Relaxed surfaces of YSi2 (I41/amd)

Miller indices refer to the conventional cell with roughly a = 4.0 Å, c = 14.6 Å. A slab's termination, or an adsorbate's site, needn't be the most stable one. Unless it was free, the lattice is the bulk crystal's, which may come from another functional.

A (001) slab (16 Si and 8 Y atoms), relaxed in RPBE with the first 14 atoms held:
24
Lattice="5.6025 0 0 0 5.6025 0 0 0 30.4166" pbc="T T F"
Si 3.502 0.7 11.429
Si 0.7 3.502 11.429
Y 0.7 0.7 12.652
Y 3.502 3.502 12.652
Si 3.502 0.7 13.875
Si 0.7 3.502 13.875
Si 4.902 2.101 15.208
Si 2.101 4.902 15.208
Y 2.101 2.101 16.431
Y 4.902 4.902 16.431
Si 4.902 2.101 17.654
Si 2.101 4.902 17.654
Si 0.7 0.7 18.987
Si 3.502 3.502 18.987
Si 2.101 2.101 7.904
Y 4.902 2.101 9.161
Y 2.101 4.902 9.161
Si 4.902 4.902 10.052
Si 2.101 2.101 10.217
Y 3.484 0.718 20.093
Y 0.718 3.484 20.093
Si 0.705 0.705 21.361
Si 3.496 3.496 21.361
Si 4.902 4.902 22.539

A (001) slab (16 Si and 8 Y atoms), relaxed in RPBE with the first 13 atoms held:
24
Lattice="5.6025 0 0 0 5.6025 0 0 0 30.4166" pbc="T T F"
Si 2.101 2.101 6.654
Y 4.902 2.101 7.911
Y 2.101 4.902 7.911
Si 4.902 4.902 8.802
Si 2.101 2.101 8.967
Si 3.502 0.7 10.179
Si 0.7 3.502 10.179
Y 0.7 0.7 11.402
Y 3.502 3.502 11.402
Si 3.502 0.7 12.625
Si 0.7 3.502 12.625
Si 4.902 2.101 13.958
Si 2.101 4.902 13.958
Y 2.101 2.101 15.167
Y 4.902 4.902 15.16
Si 4.902 2.101 16.353
Si 2.101 4.902 16.353
Si 0.666 0.666 17.625
Si 3.536 3.536 17.625
Y 3.468 0.734 18.761
Y 0.734 3.468 18.761
Si 0.7 0.7 19.999
Si 3.501 3.501 19.999
Si 4.902 4.902 21.191

A (001) slab (16 Si and 8 Y atoms), relaxed in RPBE with the first 13 atoms held:
24
Lattice="5.6025 0 0 0 5.6025 0 0 0 30.4166" pbc="T T F"
Si 4.902 4.902 6.627
Si 0.705 0.705 7.806
Si 3.496 3.496 7.806
Y 3.484 0.718 9.073
Y 0.718 3.484 9.073
Si 0.7 0.7 10.179
Si 3.502 3.502 10.179
Si 4.902 2.101 11.513
Si 2.101 4.902 11.513
Y 2.101 2.101 12.735
Y 4.902 4.902 12.735
Si 4.902 2.101 13.958
Si 2.101 4.902 13.958
Si 3.495 0.707 15.224
Si 0.707 3.495 15.224
Y 0.699 0.699 16.407
Y 3.503 3.503 16.407
Si 3.536 0.666 17.6
Si 0.666 3.536 17.6
Si 2.101 2.101 18.773
Si 4.902 4.902 19.028
Y 4.902 2.101 19.865
Y 2.101 4.902 19.865
Si 2.101 2.101 21.093

A (001) slab with H added as an adsorbate (1 H, 32 Si and 16 Y atoms), relaxed in RPBE with the first 26 atoms held:
49
Lattice="5.6025 5.6025 0 -5.6025 5.6025 0 0 0 30.4166" pbc="T T F"
Si 2.101 2.101 6.654
Si 2.101 7.703 6.654
Y -0.7 2.101 7.911
Y -3.502 4.902 7.911
Y 2.101 4.902 7.911
Y -0.7 7.703 7.911
Si -0.7 4.902 8.802
Si 4.902 4.902 8.802
Si 2.101 2.101 8.967
Si 2.101 7.703 8.967
Si 0.7 3.502 10.179
Si -2.101 6.303 10.179
Si 3.502 6.303 10.179
Si 0.7 9.104 10.179
Y 0.7 0.7 11.402
Y -2.101 3.502 11.402
Y 3.502 3.502 11.402
Y 0.7 6.303 11.402
Si 0.7 3.502 12.625
Si -2.101 6.303 12.625
Si 3.502 6.303 12.625
Si 0.7 9.104 12.625
Si -0.7 2.101 13.958
Si -3.502 4.902 13.958
Si 2.101 4.902 13.958
Si -0.7 7.703 13.958
Y 4.902 4.903 15.143
Y 2.101 2.102 15.152
Y -0.7 4.902 15.189
Y 2.102 7.703 15.192
Si -0.71 2.121 16.36
Si -3.482 4.892 16.359
Si 2.082 4.913 16.36
Si -0.689 7.685 16.359
Si 0.67 0.671 17.601
Si 3.532 3.533 17.601
Si -2.05 3.553 17.679
Si 0.65 6.253 17.679
Y 3.495 6.311 18.717
Y 0.709 9.096 18.721
Y 0.749 3.454 18.761
Y -2.149 6.352 18.759
Si -2.164 3.436 20.03
Si -4.901 6.301 19.986
Si 0.767 6.367 20.03
Si -2.098 9.104 19.986
Si -0.705 4.908 21.002
Si 4.899 4.906 21.183
H -0.697 4.9 22.501

A (001) slab with H added as an adsorbate (1 H, 32 Si and 16 Y atoms), relaxed in RPBE with the first 26 atoms held:
49
Lattice="5.6025 5.6025 0 -5.6025 5.6025 0 0 0 30.4166" pbc="T T F"
Si -0.7 4.902 6.627
Si 4.902 4.902 6.627
Si 0.705 0.705 7.806
Si -2.106 3.496 7.806
Si 3.496 3.496 7.806
Si 0.705 6.308 7.806
Y 0.718 3.484 9.073
Y -2.119 6.32 9.073
Y 3.484 6.32 9.073
Y 0.718 9.086 9.073
Si 0.7 0.7 10.179
Si -2.101 3.502 10.179
Si 3.502 3.502 10.179
Si 0.7 6.303 10.179
Si -0.7 2.101 11.513
Si -3.502 4.902 11.513
Si 2.101 4.902 11.513
Si -0.7 7.703 11.513
Y 2.101 2.101 12.735
Y -0.7 4.902 12.735
Y 4.902 4.902 12.735
Y 2.101 7.703 12.735
Si -0.7 2.101 13.958
Si -3.502 4.902 13.958
Si 2.101 4.902 13.958
Si -0.7 7.703 13.958
Si 0.702 3.5 15.222
Si -2.103 6.305 15.222
Si 3.494 6.311 15.221
Si 0.708 9.096 15.221
Y 0.701 0.701 16.401
Y -2.106 3.496 16.419
Y 3.501 3.501 16.409
Y 0.707 6.31 16.419
Si 0.649 3.555 17.606
Si -2.048 6.252 17.606
Si 3.555 6.253 17.604
Si 0.65 9.157 17.604
Si 2.09 2.09 18.756
Si 2.094 7.697 18.752
Si -0.689 4.914 19.087
Si 4.907 4.907 19.065
Y -0.695 2.096 19.841
Y -3.506 4.907 19.841
Y 2.13 4.866 19.855
Y -0.736 7.732 19.855
Si 2.085 2.085 21.087
Si 1.997 7.6 21.114
H -2.476 3.126 21.29

A (001) slab with H added as an adsorbate (1 H, 32 Si and 16 Y atoms), relaxed in RPBE with the first 26 atoms held:
49
Lattice="5.6025 5.6025 0 -5.6025 5.6025 0 0 0 30.4166" pbc="T T F"
Si 2.101 2.101 6.654
Si 2.101 7.703 6.654
Y -0.7 2.101 7.911
Y -3.502 4.902 7.911
Y 2.101 4.902 7.911
Y -0.7 7.703 7.911
Si -0.7 4.902 8.802
Si 4.902 4.902 8.802
Si 2.101 2.101 8.967
Si 2.101 7.703 8.967
Si 0.7 3.502 10.179
Si -2.101 6.303 10.179
Si 3.502 6.303 10.179
Si 0.7 9.104 10.179
Y 0.7 0.7 11.402
Y -2.101 3.502 11.402
Y 3.502 3.502 11.402
Y 0.7 6.303 11.402
Si 0.7 3.502 12.625
Si -2.101 6.303 12.625
Si 3.502 6.303 12.625
Si 0.7 9.104 12.625
Si -0.7 2.101 13.958
Si -3.502 4.902 13.958
Si 2.101 4.902 13.958
Si -0.7 7.703 13.958
Y 2.094 2.108 15.138
Y -0.703 4.905 15.154
Y 4.899 4.905 15.165
Y 2.098 7.706 15.174
Si -0.696 2.107 16.357
Si -3.505 4.914 16.356
Si 2.095 4.898 16.357
Si -0.712 7.707 16.356
Si 0.682 0.682 17.643
Si -2.073 3.543 17.623
Si 3.52 3.52 17.643
Si 0.659 6.275 17.623
Y 0.717 3.485 18.776
Y -2.128 6.33 18.83
Y 3.486 6.319 18.756
Y 0.731 9.074 18.795
Si 0.694 0.713 20.026
Si -2.105 3.415 19.976
Si 3.488 3.508 20.026
Si 0.787 6.307 19.976
H -1.858 6.06 21.126
Si 4.895 4.91 21.221
Si -0.752 4.954 21.24
